Relaxed structures from a DFT study of Cu (Fm-3m)

They can include metastable forms and reference structures, such as a clean host or a free molecule. Learned potentials proposed many of the starting structures, and made any amorphous part.

A crystal (Cu), relaxed in rev-vdW-DF2:
1
Lattice="0 1.8038 1.8038 1.8038 0 1.8038 1.8038 1.8038 0" pbc="T T T"
Cu 0 0 0

A crystal (Cu), relaxed in r2SCAN+rVV10:
1
Lattice="0 1.7802 1.7802 1.7802 0 1.7802 1.7802 1.7802 0" pbc="T T T"
Cu 0 0 0

A crystal (Cu), relaxed in optB88-vdW:
1
Lattice="0 1.814 1.814 1.814 0 1.814 1.814 1.814 0" pbc="T T T"
Cu 0 0 0

A crystal (Cu), relaxed in RPBE:
1
Lattice="0 1.8364 1.8364 1.8364 0 1.8364 1.8364 1.8364 0" pbc="T T T"
Cu 0 0 0
